Relaxed surfaces of GaAg8Al2 (P21/m)

Miller indices refer to the conventional cell with roughly a = 5.0 Å, b = 4.7 Å, c = 16.0 Å, beta = 99.0°. A slab's termination, or an adsorbate's site, needn't be the most stable one. Unless it was free, the lattice is the bulk crystal's, which may come from another functional.

A (010) slab (48 Ag, 12 Al and 6 Ga atoms), relaxed in r2SCAN:
66
Lattice="4.9719 0 0 -2.596 15.9564 0 0 0 25.9854" pbc="T T F"
Al 3.287 0.044 7.145
Ag 3.301 2.906 7.119
Ga 0.778 4.313 7.123
Ag 0.716 7.24 7.112
Al 3.256 8.639 7.12
Ag 0.773 10.068 7.115
Ag 0.823 1.436 7.163
Ag 3.235 5.835 7.163
Ag -1.738 11.477 7.19
Ag 0.76 13.089 7.175
Ag -1.735 14.585 7.162
Al 1.626 0.014 9.501
Ag 4.068 1.414 9.512
Ag 1.584 2.906 9.518
Ag 4.09 4.389 9.518
Ag 1.564 5.786 9.514
Al -0.847 7.224 9.48
Ag 1.73 8.623 9.486
Ag -0.823 10.017 9.513
Ga 1.504 11.636 9.451
Ag -1.024 13.038 9.476
Ag 1.474 14.595 9.511
Al 3.352 0.017 11.841
Ag 0.872 1.396 11.849
Ga 0.863 4.29 11.837
Ag 3.227 5.912 11.829
Ag 0.67 7.338 11.816
Al 3.222 8.723 11.838
Ag 0.813 10.16 11.837
Ag -1.706 11.542 11.806
Ag 0.801 13.057 11.792
Ag -1.686 14.566 11.8
Ag 3.363 2.919 11.866
Ag 1.563 5.797 14.148
Al -0.846 7.233 14.148
Ga 1.513 11.666 14.148
Ag -0.987 13.037 14.12
Ag 1.504 14.561 14.137
Al -0.976 15.939 14.144
Ag 4.062 1.391 14.186
Ag 1.574 2.899 14.193
Ag 4.082 4.415 14.179
Ag 1.706 8.618 14.169
Ag -0.851 10.045 14.157
Ag 0.902 1.361 16.474
Ag 3.4 2.918 16.509
Ga 0.872 4.32 16.534
Ag 3.199 5.939 16.472
Ag 0.646 7.333 16.499
Al 3.223 8.732 16.506
Ag 0.812 10.17 16.471
Ag -1.714 11.567 16.467
Ag 0.792 13.05 16.467
Ag -1.692 14.543 16.474
Al 0.75 15.942 16.485
Ag 4.111 1.372 18.823
Ag 1.616 2.867 18.81
Ag 4.114 4.479 18.795
Ag -0.859 10.122 18.823
Ag 1.553 14.52 18.823
Al -0.911 15.912 18.84
Ag 1.603 5.889 18.871
Al -0.88 7.318 18.865
Ag 1.66 8.716 18.874
Ga 1.598 11.643 18.862
Ag -0.925 13.051 18.867

A (10-1) slab (48 Ag, 12 Al and 6 Ga atoms), relaxed in r2SCAN with the first 30 atoms held:
66
Lattice="4.6342 0 0 0 16.1323 0 0 0 29.332" pbc="T T F"
Ag 3.476 2.375 11.394
Ag 1.159 14.163 11.431
Ag 3.476 5.231 11.821
Ag 1.159 0.782 11.866
Ag 3.476 8.066 12.118
Ga 1.159 3.645 12.297
Ga 3.476 11.023 12.761
Ag 1.159 6.602 12.94
Ag 1.159 9.437 13.236
Ag 3.476 13.886 13.191
Ag 3.476 0.505 13.626
Ag 1.159 12.293 13.663
Ag 3.476 3.501 14.035
Al 1.159 15.16 14.141
Al 3.476 6.305 14.44
Ag 1.159 1.919 14.543
Ag 3.476 9.091 14.86
Ag 1.159 4.845 15.115
Ag 3.476 12.016 15.432
Al 1.159 7.63 15.535
Al 3.476 14.908 15.834
Ag 1.159 10.435 15.94
Ag 3.476 1.642 16.312
Ag 1.159 13.431 16.349
Ag 3.476 4.499 16.739
Ag 1.159 0.05 16.784
Ag 3.476 7.333 17.035
Ga 1.159 2.913 17.214
Ga 3.476 10.291 17.679
Ag 1.159 5.87 17.857
Ag 3.476 8.949 7.407
Ga 3.476 11.806 7.945
Ag 1.159 7.519 8.121
Ag 1.159 10.359 8.236
Ag 3.476 14.644 8.411
Ag 1.159 13.114 8.654
Ag 3.476 1.264 8.795
Ag 3.476 4.209 9.141
Al 1.159 15.933 9.115
Al 3.476 6.999 9.421
Ag 1.159 2.627 9.591
Ag 3.476 9.877 10.045
Ag 1.159 5.579 10.153
Ag 3.476 12.761 10.548
Al 1.159 8.359 10.669
Ag 1.159 11.199 11.015
Al 3.476 15.666 10.97
Ag 1.159 8.706 18.127
Ag 3.476 13.177 18.091
Ag 1.159 11.558 18.545
Ag 3.476 15.916 18.575
Ag 3.476 2.841 18.977
Al 1.159 14.406 18.977
Ag 1.159 1.252 19.366
Al 3.476 5.589 19.514
Ag 3.476 8.272 19.915
Ag 1.159 4.297 20.232
Al 1.159 7.018 20.314
Ag 3.476 11.301 20.356
Ag 1.159 9.727 20.8
Al 3.476 14.125 20.835
Ag 1.159 12.681 21.144
Ag 3.476 0.845 21.314
Ag 1.159 15.457 21.482
Ag 3.476 3.61 21.693
Ga 1.159 2.169 21.922

A (10-6) slab (80 Ag, 20 Al and 10 Ga atoms), relaxed in r2SCAN:
110
Lattice="4.6342 0 0 0 31.5656 0 0 0 25.4649" pbc="T T F"
Ag 1.159 21.543 7.331
Ag 1.159 24.483 7.341
Ag 1.159 1.404 7.436
Ag 1.159 18.681 7.363
Ag 1.159 27.421 7.408
Ag 1.159 4.373 7.452
Ga 1.159 7.23 7.526
Ag 1.159 12.938 7.487
Al 1.159 15.83 7.501
Ag 1.159 10.144 7.571
Al 1.159 30.185 7.601
Ag 3.476 14.432 7.842
Ag 3.476 8.652 8.004
Al 3.476 11.566 7.973
Ag 3.476 17.224 7.959
Ga 3.476 20.103 7.978
Ag 3.476 31.41 8.021
Ag 3.476 2.874 8.11
Ag 3.476 5.857 8.123
Ag 3.476 22.954 8.101
Ag 3.476 25.914 8.1
Al 3.476 28.675 8.081
Ga 1.159 2.91 9.751
Ag 1.159 17.267 9.827
Ag 1.159 20.175 9.8
Ag 1.159 23.072 9.824
Al 1.159 25.86 9.765
Ag 1.159 0.031 9.947
Al 1.159 11.563 9.893
Ag 1.159 14.45 9.872
Ag 1.159 28.663 9.936
Ag 1.159 5.808 10.018
Ag 1.159 8.625 9.997
Ag 3.476 10.177 10.493
Ag 3.476 12.968 10.484
Ag 3.476 4.31 10.631
Al 3.476 7.241 10.578
Ag 3.476 18.688 10.61
Al 3.476 24.384 10.626
Ag 3.476 27.138 10.645
Ag 3.476 30.077 10.626
Ag 3.476 1.492 10.664
Ga 3.476 15.864 10.65
Ag 3.476 21.548 10.665
Ag 1.159 12.956 12.305
Ag 1.159 15.93 12.318
Al 1.159 21.562 12.284
Ag 1.159 24.378 12.265
Ga 1.159 30.13 12.326
Ag 1.159 4.269 12.444
Al 1.159 7.219 12.387
Ag 1.159 10.154 12.353
Ag 1.159 18.817 12.351
Ag 1.159 27.261 12.409
Ag 1.159 1.465 12.479
Ag 3.476 5.847 13.021
Ag 3.476 8.651 12.986
Al 3.476 2.897 13.078
Ga 3.476 11.551 13.139
Ag 3.476 14.42 13.056
Ag 3.476 22.864 13.114
Ag 3.476 25.752 13.147
Ag 3.476 31.528 13.111
Ag 3.476 17.303 13.2
Al 3.476 20.119 13.18
Ag 3.476 28.725 13.16
Ag 1.159 5.806 14.833
Ag 1.159 8.624 14.801
Ag 1.159 11.604 14.839
Ag 1.159 14.543 14.82
Al 1.159 17.297 14.839
Ag 1.159 20.134 14.8
Ga 1.159 25.818 14.815
Al 1.159 2.875 14.887
Ag 1.159 22.994 14.855
Ag 1.159 28.713 14.981
Ag 1.159 31.505 14.972
Ag 3.476 4.308 15.447
Ag 3.476 1.491 15.468
Ag 3.476 10.085 15.518
Ag 3.476 13.019 15.528
Ag 3.476 18.61 15.641
Ag 3.476 24.415 15.638
Ag 3.476 27.231 15.593
Al 3.476 30.118 15.572
Ga 3.476 7.206 15.714
Al 3.476 15.822 15.7
Ag 3.476 21.506 15.664
Ag 1.159 4.259 17.341
Ag 1.159 7.242 17.355
Ag 1.159 10.272 17.444
Al 1.159 13.006 17.384
Ag 1.159 15.767 17.365
Ag 1.159 18.727 17.364
Ag 1.159 1.464 17.461
Ga 1.159 21.578 17.487
Ag 1.159 24.458 17.505
Al 1.159 30.115 17.492
Ag 1.159 27.25 17.623
Ga 3.476 2.886 17.939
Al 3.476 11.497 17.864
Ag 3.476 31.537 17.894
Ag 3.476 5.743 18.013
Ag 3.476 8.712 18.029
Al 3.476 25.851 17.964
Ag 3.476 28.743 17.978
Ag 3.476 14.26 18.057
Ag 3.476 17.198 18.124
Ag 3.476 20.139 18.134
Ag 3.476 23 18.102

A (100) slab (48 Ag, 12 Al and 6 Ga atoms), relaxed in r2SCAN with the first 28 atoms held:
66
Lattice="4.6342 0 0 0 16.1662 0 0 0 29.2947" pbc="T T F"
Al 3.476 7.286 11.64
Ag 1.159 11.675 11.812
Ag 3.476 4.491 12.107
Al 1.159 8.881 12.28
Ag 3.476 1.512 12.629
Ag 1.159 6.1 12.728
Ag 1.159 3.139 13.072
Ag 3.476 14.925 13.052
Ga 3.476 12.067 13.513
Al 1.159 0.262 13.569
Ag 3.476 9.054 13.8
Ag 1.159 13.551 13.986
Ag 3.476 6.264 14.379
Ag 1.159 10.701 14.448
Ag 3.476 3.413 14.842
Ag 1.159 7.91 15.028
Al 3.476 0.536 15.258
Ga 1.159 4.898 15.315
Ag 1.159 2.039 15.775
Ag 3.476 13.826 15.755
Ag 3.476 10.865 16.1
Ag 1.159 15.452 16.198
Al 3.476 8.084 16.547
Ag 1.159 12.474 16.72
Ag 3.476 5.289 17.015
Al 1.159 9.679 17.187
Ag 3.476 2.311 17.537
Ag 1.159 6.898 17.635
Ag 3.476 3.62 7.32
Ag 3.476 0.712 7.843
Ag 1.159 5.123 7.973
Ag 1.159 2.242 8.15
Ag 3.476 14.137 8.264
Al 1.159 15.604 8.55
Ga 3.476 11.297 8.721
Ag 3.476 8.425 8.939
Ag 1.159 12.775 8.975
Ag 1.159 10.013 9.434
Ag 3.476 5.603 9.457
Ag 3.476 2.648 9.969
Ag 1.159 7.181 10.06
Al 3.476 15.924 10.413
Ga 1.159 4.108 10.514
Ag 1.159 1.235 10.867
Ag 3.476 13.026 10.89
Ag 3.476 10.094 11.24
Ag 1.159 14.658 11.256
Ag 1.159 3.923 17.908
Ag 3.476 15.741 17.937
Al 1.159 1.027 18.429
Ga 3.476 12.833 18.367
Ag 3.476 9.755 18.725
Ag 1.159 14.312 18.868
Ag 1.159 11.391 19.277
Ag 3.476 6.964 19.494
Ag 3.476 4.175 19.834
Ga 1.159 5.583 20.077
Ag 1.159 8.444 20.198
Al 3.476 1.354 20.267
Ag 1.159 2.791 20.541
Ag 3.476 14.696 20.648
Ag 1.159 0.044 20.992
Ag 3.476 11.762 21.061
Al 3.476 9.128 21.351
Ag 1.159 13.3 21.539
Al 1.159 10.558 21.812

A (001) slab (16 Ag, 4 Al and 2 Ga atoms), relaxed in r2SCAN with the first 9 atoms held:
22
Lattice="4.6342 0 0 0 4.9719 0 0 0 28.9715" pbc="T T F"
Ag 3.476 3.394 11.569
Ag 3.476 0.867 12.954
Ga 1.159 4.098 13.067
Ag 1.159 1.602 14.443
Ag 3.476 3.392 14.456
Ag 3.476 0.903 15.977
Ag 1.159 4.093 15.962
Al 1.159 1.63 17.362
Al 3.476 3.342 17.363
Ag 1.159 4.153 7.298
Ag 3.476 0.761 7.446
Al 1.159 1.686 8.508
Ag 3.476 3.211 8.723
Ag 1.159 4.29 10.106
Al 3.476 0.853 10.18
Ag 1.159 1.754 11.412
Ag 3.476 0.837 18.72
Ag 1.159 4.059 18.761
Ag 1.159 1.601 20.334
Ag 3.476 3.242 20.34
Ga 3.476 0.684 21.498
Ag 1.159 4.174 21.707

A (10-2) slab (48 Ag, 12 Al and 6 Ga atoms), relaxed in r2SCAN:
66
Lattice="4.6342 0 0 0 17.5669 0 0 0 29.9533" pbc="T T F"
Ag 1.159 9.691 7.384
Ga 3.476 11.158 7.419
Ag 1.159 12.309 8.387
Ag 3.476 13.845 8.59
Ag 3.476 8.749 8.694
Al 1.159 7.362 9.072
Al 1.159 14.918 9.613
Ag 3.476 16.388 9.708
Ag 3.476 11.489 10.146
Ag 3.476 6.406 10.168
Ag 1.159 9.875 10.194
Ag 1.159 4.949 10.641
Ag 3.476 1.564 10.822
Ag 1.159 17.487 10.848
Ag 1.159 12.613 11.347
Al 3.476 14.16 11.334
Ga 3.476 9.164 11.66
Al 3.476 4.139 11.84
Ag 1.159 7.54 11.797
Ag 1.159 2.604 12.167
Ag 3.476 16.763 12.513
Ag 1.159 15.096 12.558
Ag 1.159 10.151 12.993
Ag 3.476 11.78 12.979
Ag 3.476 6.65 13.156
Al 1.159 5.1 13.43
Ag 3.476 1.819 13.676
Ga 1.159 0.186 13.756
Ag 3.476 14.316 14.144
Al 1.159 12.782 14.212
Ag 3.476 9.283 14.513
Ag 1.159 7.637 14.635
Ag 3.476 4.393 14.788
Ag 1.159 2.776 15.165
Ag 3.476 17.099 15.318
Ag 1.159 15.453 15.441
Al 3.476 11.954 15.741
Ag 1.159 10.42 15.809
Ga 3.476 6.983 16.197
Ag 1.159 5.349 16.278
Al 3.476 2.069 16.524
Ag 1.159 0.518 16.797
Ag 1.159 12.956 16.975
Ag 3.476 14.585 16.96
Ag 1.159 7.973 17.44
Ag 3.476 9.639 17.396
Ag 3.476 4.564 17.786
Al 1.159 3.029 18.113
Ag 3.476 17.196 18.156
Ga 1.159 15.571 18.293
Al 1.159 10.576 18.62
Ag 3.476 12.122 18.606
Ag 1.159 5.604 19.132
Ag 3.476 7.249 19.105
Ag 3.476 2.22 19.312
Ag 1.159 0.762 19.786
Ag 1.159 13.247 19.807
Ag 3.476 14.86 19.76
Ag 1.159 8.348 20.245
Al 3.476 9.818 20.341
Al 3.476 17.374 20.882
Ag 1.159 15.987 21.259
Ag 1.159 10.891 21.364
Ag 3.476 12.427 21.566
Ga 1.159 13.578 22.534
Ag 3.476 15.045 22.569

A (011) slab (48 Ag, 12 Al and 6 Ga atoms), relaxed in r2SCAN:
66
Lattice="4.9719 0 0 -2.596 16.6157 0 0 0 27.9216" pbc="T T F"
Ga 1.664 13.958 7.438
Ag -0.822 15.108 7.63
Ag 3.272 7.6 7.98
Ag 1.638 16.508 8.042
Ag 0.754 8.894 8.237
Al 1.726 1.137 8.367
Al 3.285 10.185 8.536
Ag 4.112 2.528 8.714
Ag 0.827 11.602 8.711
Ag 1.605 3.835 9.106
Ag -1.678 12.81 9.242
Ag 4.048 5.297 9.489
Ag 1.509 6.597 9.918
Ag 0.762 14.225 9.957
Ag -1.728 15.656 10.297
Al -0.804 8.034 10.43
Al 3.338 0.408 10.618
Ag 1.779 9.364 10.84
Ag 0.89 1.732 10.982
Ag -0.762 10.73 11.103
Ag 3.382 3.212 11.403
Ga 1.554 12.155 11.633
Ga 0.863 4.513 11.779
Ag -1.024 13.479 12.058
Ag 3.22 6.039 12.193
Ag 0.681 7.358 12.635
Ag 1.506 14.968 12.56
Al -0.954 16.292 12.831
Al 3.227 8.707 13.077
Ag 4.073 1.064 13.18
Ag 0.757 10.057 13.463
Ag 1.59 2.503 13.63
Ag -1.734 11.367 13.849
Ag 4.11 3.956 14.073
Ag 0.786 12.82 14.292
Ag 1.619 5.267 14.459
Ag -1.697 14.259 14.742
Al -0.851 6.616 14.845
Al 0.734 15.647 15.09
Ag 1.695 7.965 15.287
Ag 0.87 0.355 15.362
Ag -0.844 9.284 15.729
Ag 3.4 1.845 15.863
Ga 1.513 10.811 16.142
Ga 0.822 3.168 16.288
Ag -1.006 12.111 16.518
Ag 3.138 4.593 16.819
Ag 1.486 13.591 16.94
Ag 0.597 5.959 17.082
Al -0.962 14.915 17.304
Al 3.18 7.289 17.492
Ag 1.508 16.283 17.625
Ag 1.614 1.098 17.965
Ag 0.867 8.726 18.004
Ag 3.3 10.026 18.433
Ag 4.054 2.513 18.679
Ag 0.771 11.489 18.815
Ag 1.548 3.721 19.21
Ag -1.737 12.795 19.208
Al 4.063 5.138 19.386
Al 0.65 14.186 19.555
Ag 1.622 6.429 19.684
Ag -0.896 7.723 19.942
Ag -1.858 15.431 19.88
Ag 3.198 0.216 20.291
Ga 0.712 1.366 20.484

A (115) slab (80 Ag, 20 Al and 10 Ga atoms), relaxed in r2SCAN:
110
Lattice="6.7967 0 0 0.3058 24.5975 0 0 0 23.6427" pbc="T T F"
Ag 5.742 1.092 7.201
Ag 2.277 5.421 7.238
Ag 0.397 7.706 7.243
Ag 5.457 10.006 7.342
Ag 6.792 16.509 7.294
Ag 4.97 18.886 7.335
Ga 3.088 21.032 7.26
Ag 1.184 23.538 7.34
Al 4.015 3.228 7.356
Ag 3.659 12.293 7.366
Al 1.774 14.425 7.403
Ag 6.201 4.997 7.492
Ga 4.448 7.423 7.543
Ag 3.925 16.133 7.506
Ag 5.119 22.932 7.474
Al 3.155 0.583 7.631
Ag 1.364 2.711 7.552
Ag 2.633 9.596 7.562
Ag 0.817 11.879 7.615
Ag 2.147 18.476 7.58
Ag 0.332 20.813 7.641
Al 5.802 14.046 7.698
Al 0.921 0.706 9.399
Ag 5.921 2.878 9.368
Ag 4.078 5.123 9.372
Ag 2.321 7.364 9.377
Ga 6.814 18.491 9.35
Ag 2.981 23.097 9.446
Ag 0.516 9.644 9.471
Al 5.467 11.849 9.473
Ag 3.638 14.024 9.54
Ag 1.832 16.289 9.481
Ag 4.878 20.906 9.469
Ag 5.004 0.124 9.811
Ga 1.26 4.727 9.766
Ag 6.228 6.988 9.77
Al 2.604 11.441 9.83
Ag 2.097 20.357 9.835
Al 0.292 22.564 9.782
Ag 3.139 2.361 9.85
Ag 4.407 9.255 9.897
Ag 0.779 13.61 9.869
Ag 5.755 15.892 9.881
Ag 3.96 18.159 9.857
Ag 0.867 2.471 11.553
Ag 5.947 4.754 11.561
Ga 3.612 15.921 11.639
Ag 6.648 20.511 11.598
Al 4.875 22.677 11.647
Ag 2.758 0.249 11.682
Ag 4.118 7.006 11.657
Al 2.256 9.233 11.657
Ag 0.462 11.38 11.672
Ag 5.479 13.681 11.735
Ag 1.741 18.28 11.706
Ag 3.045 4.378 11.908
Ag 7.089 24.377 11.936
Ga 4.912 2.138 12.003
Ag 1.265 6.679 11.971
Al 6.268 8.826 11.986
Ag 4.406 11.053 11.986
Ag 5.766 17.81 11.96
Al 3.955 19.98 11.995
Ag 2.182 22.146 12.045
Ag 2.577 13.305 12.082
Ag 0.86 15.589 12.089
Ag 4.117 8.804 13.746
Ag 2.769 2.168 13.761
Ag 0.948 4.449 13.774
Al 5.92 6.618 13.813
Ag 5.385 15.698 13.793
Ag 3.52 17.935 13.831
Ag 6.733 22.3 13.807
Ag 4.87 24.498 13.786
Ag 2.296 11.071 13.873
Ga 0.467 13.333 13.877
Al 1.742 20.093 13.861
Ag 4.886 4.035 14.103
Ag 6.693 1.771 14.161
Al 3.057 6.21 14.169
Ag 1.211 8.416 14.172
Al 0.806 17.353 14.244
Ag 5.849 19.56 14.197
Ag 3.952 21.751 14.174
Ag 6.204 10.696 14.266
Ag 4.446 12.936 14.271
Ag 2.603 15.181 14.275
Ga 2.016 24.166 14.292
Al 2.723 4.014 15.945
Ag 0.91 6.18 16.028
Al 5.369 17.476 16.011
Ag 1.701 21.844 16.002
Ag 4.599 1.926 16.137
Ag 5.891 8.463 16.081
Ga 4.077 10.636 16.099
Ag 0.364 15.348 16.091
Ag 6.683 24.181 16.063
Al 6.75 3.635 16.24
Ag 2.323 13.062 16.15
Ag 3.711 19.725 16.169
Ag 1.732 1.551 16.349
Ag 4.865 5.767 16.277
Ag 3.067 8.054 16.301
Al 4.509 14.831 16.286
Ag 0.85 19.119 16.303
Ag 3.86 23.771 16.308
Ag 1.33 10.353 16.399
Ag 6.247 12.639 16.405
Ag 2.783 16.968 16.442
Ga 5.742 21.625 16.382
